Relaxed structures: F-43m ZnS(100) on C2/c BiVO4(010)

2 cells of ZnS(100) on 1 of BiVO4(010), with [001] along [001]; the film is strained by −4.7% and −4.8% in the plane and +5.7% along its normal. The learned potential PET-MAD placed the film on the substrate, for up to three pairs of terminations. DFT then relaxed up to 6 Å on each side of the interface, with the rest of the substrate held and the rest of the film rigid, and the same atoms of each slab alone.

The interface (8 Bi, 32 O, 14 S, 8 V and 14 Zn atoms), relaxed in r2SCAN+rVV10:
76
Lattice="5.1104 0 0 0.0016 5.1177 0 0 0 56" pbc="T T F"
O 2.017 1.145 7.262
O 0.517 3.979 7.267
V 1.276 0.001 8.204
Bi 3.841 2.563 8.238
O 5.075 0.831 9.11
O 2.606 4.291 9.091
O 2.585 1.801 10.05
O 5.09 3.321 10.043
V 1.279 2.558 10.945
Bi 3.837 5.117 10.947
O 0.594 1.327 11.891
O 1.96 3.794 11.885
O 3.12 1.288 12.993
O 4.547 3.829 12.993
Bi 1.278 0 13.91
V 3.834 2.559 13.915
O 0 1.835 14.831
O 2.557 3.282 14.831
O 2.556 0.724 15.87
O 0.001 4.394 15.87
V 3.833 0 16.786
Bi 1.278 2.559 16.791
O 4.546 1.271 17.708
O 3.121 3.847 17.708
O 1.991 1.271 18.775
O 0.566 3.847 18.775
V 1.278 0 19.697
Bi 3.834 2.559 19.692
O 0.001 0.724 20.613
O 2.556 4.394 20.613
O 2.555 1.835 21.652
O 0.001 3.282 21.652
Bi 3.833 0 22.573
V 1.278 2.559 22.568
O 0.565 1.288 23.49
O 1.992 3.83 23.49
O 3.139 1.306 24.592
O 4.532 3.813 24.592
Bi 1.28 0.002 25.498
V 3.835 2.56 25.523
O 0.017 1.822 26.43
O 2.544 3.3 26.43
O 2.522 0.782 27.416
O 0.041 4.341 27.422
V 3.834 0.004 28.282
Bi 1.28 2.561 28.335
O 4.557 1.248 29.185
O 3.108 3.882 29.186
Zn 3.833 2.565 30.699
S 2.307 1.162 31.34
S 0.246 3.97 31.34
Zn 3.831 0.007 32.687
Zn 1.276 2.566 32.845
S 5.069 1.272 34.198
S 2.593 3.861 34.199
Zn 1.275 0.008 35.6
Zn 3.831 2.566 35.623
S 2.553 1.287 37.033
S 5.109 3.846 37.033
Zn 3.83 0.008 38.451
Zn 1.276 2.566 38.451
S 5.108 1.287 39.87
S 2.554 3.846 39.87
Zn 1.275 0.008 41.288
Zn 3.831 2.566 41.288
S 2.553 1.287 42.707
S 5.109 3.846 42.707
Zn 3.83 0.008 44.127
Zn 1.275 2.566 44.106
S 0.01 1.297 45.54
S 2.541 3.836 45.539
Zn 1.274 0.007 46.962
Zn 3.828 2.565 46.961
S 2.748 1.093 48.428
S 4.912 4.04 48.424
Zn 1.271 2.562 48.684

The strained slab of F-43m ZnS(100) alone (14 S and 14 Zn atoms), relaxed in r2SCAN+rVV10:
28
Lattice="5.1104 0 0 0.0016 5.1177 0 0 0 30.72" pbc="T T F"
Zn 3.831 2.571 6.545
S 2.359 1.095 6.806
S 0.194 4.043 6.802
Zn 3.829 0.01 8.267
Zn 1.274 2.57 8.267
S 5.097 1.3 9.693
S 2.566 3.835 9.694
Zn 1.274 0.008 11.098
Zn 3.83 2.567 11.12
S 2.553 1.288 12.524
S 5.109 3.847 12.524
Zn 3.83 0.009 13.943
Zn 1.275 2.567 13.943
S 5.108 1.288 15.361
S 2.553 3.847 15.361
Zn 1.275 0.009 16.78
Zn 3.831 2.567 16.78
S 2.553 1.288 18.198
S 5.109 3.847 18.198
Zn 3.83 0.009 19.619
Zn 1.275 2.567 19.597
S 0.01 1.298 21.031
S 2.541 3.837 21.03
Zn 1.274 0.008 22.454
Zn 3.828 2.566 22.452
S 2.748 1.094 23.92
S 4.912 4.041 23.916
Zn 1.271 2.563 24.175

The interface (8 Bi, 32 O, 14 S, 8 V and 14 Zn atoms), relaxed in r2SCAN+rVV10:
76
Lattice="5.1104 0 0 0.0016 5.1177 0 0 0 56" pbc="T T F"
O 2.406 1.825 7.254
O 0.123 3.327 7.284
V 1.275 2.559 8.21
Bi 3.843 5.098 8.241
O 0.452 1.229 9.096
O 2.111 3.873 9.107
O 3.075 1.259 10.052
O 4.592 3.86 10.053
Bi 1.28 0.001 10.956
V 3.83 2.558 10.952
O 5.068 1.871 11.892
O 2.597 3.245 11.897
O 2.556 0.724 12.984
O 0.001 4.394 12.984
V 3.833 0 13.9
Bi 1.278 2.559 13.905
O 4.546 1.271 14.822
O 3.121 3.847 14.822
O 1.991 1.271 15.89
O 0.566 3.847 15.89
V 1.278 0 16.811
Bi 3.834 2.559 16.806
O 0.001 0.724 17.727
O 2.556 4.394 17.727
O 2.555 1.835 18.766
O 0.001 3.282 18.766
Bi 3.833 0 19.687
V 1.278 2.559 19.682
O 0.565 1.288 20.604
O 1.992 3.83 20.604
O 3.12 1.288 21.672
O 4.547 3.829 21.672
Bi 1.278 0 22.588
V 3.834 2.559 22.593
O 0 1.835 23.51
O 2.557 3.282 23.51
O 2.58 0.698 24.594
O 5.09 4.414 24.595
Bi 1.279 2.558 25.501
V 3.835 5.116 25.526
O 4.569 1.288 26.434
O 3.098 3.827 26.434
O 2.054 1.314 27.432
O 0.502 3.802 27.428
Bi 3.834 2.557 28.347
V 1.278 5.116 28.292
O 0.032 0.725 29.195
O 2.517 4.387 29.196
Zn 3.83 5.117 30.706
S 2.426 1.525 31.349
S 0.121 3.59 31.349
Zn 1.274 5.117 32.695
Zn 3.828 2.558 32.852
S 0.01 1.239 34.206
S 2.536 3.877 34.207
Zn 3.827 0 35.63
Zn 1.273 2.559 35.607
S 2.55 1.279 37.041
S 5.106 3.838 37.041
Zn 1.272 0 38.459
Zn 3.828 2.558 38.459
S 5.105 1.279 39.878
S 2.55 3.838 39.878
Zn 3.827 0 41.296
Zn 1.272 2.558 41.296
S 2.55 1.279 42.715
S 5.106 3.838 42.715
Zn 1.271 0 44.114
Zn 3.827 2.558 44.136
S 0.007 1.269 45.548
S 2.538 3.848 45.547
Zn 3.824 0.001 46.969
Zn 1.272 2.559 46.971
S 2.745 1.473 48.437
S 4.909 3.644 48.432
Zn 1.267 0.004 48.692

The interface (8 Bi, 32 O, 14 S, 8 V and 14 Zn atoms), relaxed in r2SCAN+rVV10:
76
Lattice="5.1104 0 0 0.0016 5.1177 0 0 0 57.6" pbc="T T F"
O 2.406 1.825 7.161
O 0.123 3.327 7.19
V 1.275 2.559 8.117
Bi 3.843 5.098 8.148
O 0.452 1.229 9.002
O 2.111 3.873 9.014
O 3.075 1.259 9.959
O 4.592 3.86 9.96
Bi 1.28 0.001 10.863
V 3.83 2.558 10.859
O 5.068 1.871 11.799
O 2.597 3.245 11.804
O 2.556 0.724 12.891
O 0.001 4.394 12.891
V 3.833 0 13.807
Bi 1.278 2.559 13.812
O 4.546 1.271 14.729
O 3.121 3.847 14.729
O 1.991 1.271 15.796
O 0.566 3.847 15.796
V 1.278 0 16.718
Bi 3.834 2.559 16.713
O 0.001 0.724 17.634
O 2.556 4.394 17.634
O 2.555 1.835 18.673
O 0.001 3.282 18.673
Bi 3.833 0 19.594
V 1.278 2.559 19.589
O 0.565 1.288 20.511
O 1.992 3.83 20.511
O 3.12 1.288 21.578
O 4.547 3.829 21.578
Bi 1.278 0 22.495
V 3.834 2.559 22.5
O 0 1.835 23.416
O 2.557 3.282 23.416
O 0.008 4.375 24.38
O 2.483 0.739 24.492
V 3.845 5.087 25.286
Bi 1.318 2.536 25.389
O 4.53 1.201 26.201
O 3.184 3.78 26.209
O 0.638 4.141 27.521
O 1.883 1.599 27.657
Bi 3.872 2.665 28.187
V 1.489 0.078 28.527
O 3 4.496 28.879
O 0.616 0.228 29.982
S 3.144 1.976 30.65
Zn 4.978 1.031 31.561
Zn 2.573 3.44 32.153
S 0.965 2.263 33.255
S 3.739 4.933 33.276
Zn 2.307 1.002 34.646
Zn 4.862 3.548 34.725
S 3.578 2.26 36.11
S 1.062 4.835 36.099
Zn 4.878 0.992 37.52
Zn 2.323 3.551 37.52
S 1.045 2.272 38.939
S 3.601 4.831 38.939
Zn 2.323 0.992 40.357
Zn 4.879 3.551 40.357
S 3.601 2.272 41.776
S 1.046 4.831 41.776
Zn 4.878 0.992 43.194
Zn 2.323 3.551 43.194
S 1.046 2.272 44.622
S 3.602 4.83 44.599
Zn 2.335 0.976 46.028
Zn 4.863 3.564 46.028
S 3.601 2.269 47.454
S 1.049 4.826 47.455
Zn 0.052 1.27 48.815
Zn 2.042 3.263 48.821
S 1.042 2.267 50.459

The strained slab of F-43m ZnS(100) alone (14 S and 14 Zn atoms), relaxed in r2SCAN+rVV10:
28
Lattice="5.1104 0 0 0.0016 5.1177 0 0 0 33.6" pbc="T T F"
S 3.592 2.259 6.681
Zn 4.583 1.272 8.334
Zn 2.608 3.25 8.335
S 1.04 2.26 9.706
S 3.597 4.819 9.705
Zn 2.301 0.964 11.132
Zn 4.887 3.554 11.132
S 3.595 2.258 12.537
S 1.04 4.817 12.557
Zn 4.871 0.977 13.963
Zn 2.317 3.536 13.963
S 1.039 2.256 15.382
S 3.595 4.815 15.382
Zn 2.316 0.977 16.8
Zn 4.872 3.536 16.8
S 3.594 2.256 18.218
S 1.039 4.815 18.218
Zn 4.871 0.977 19.637
Zn 2.317 3.536 19.637
S 3.596 4.815 21.042
S 1.04 2.256 21.065
Zn 2.329 0.961 22.471
Zn 4.856 3.549 22.471
S 3.594 2.254 23.896
S 1.042 4.811 23.898
Zn 0.046 1.255 25.257
Zn 2.035 3.247 25.264
S 1.036 2.252 26.901
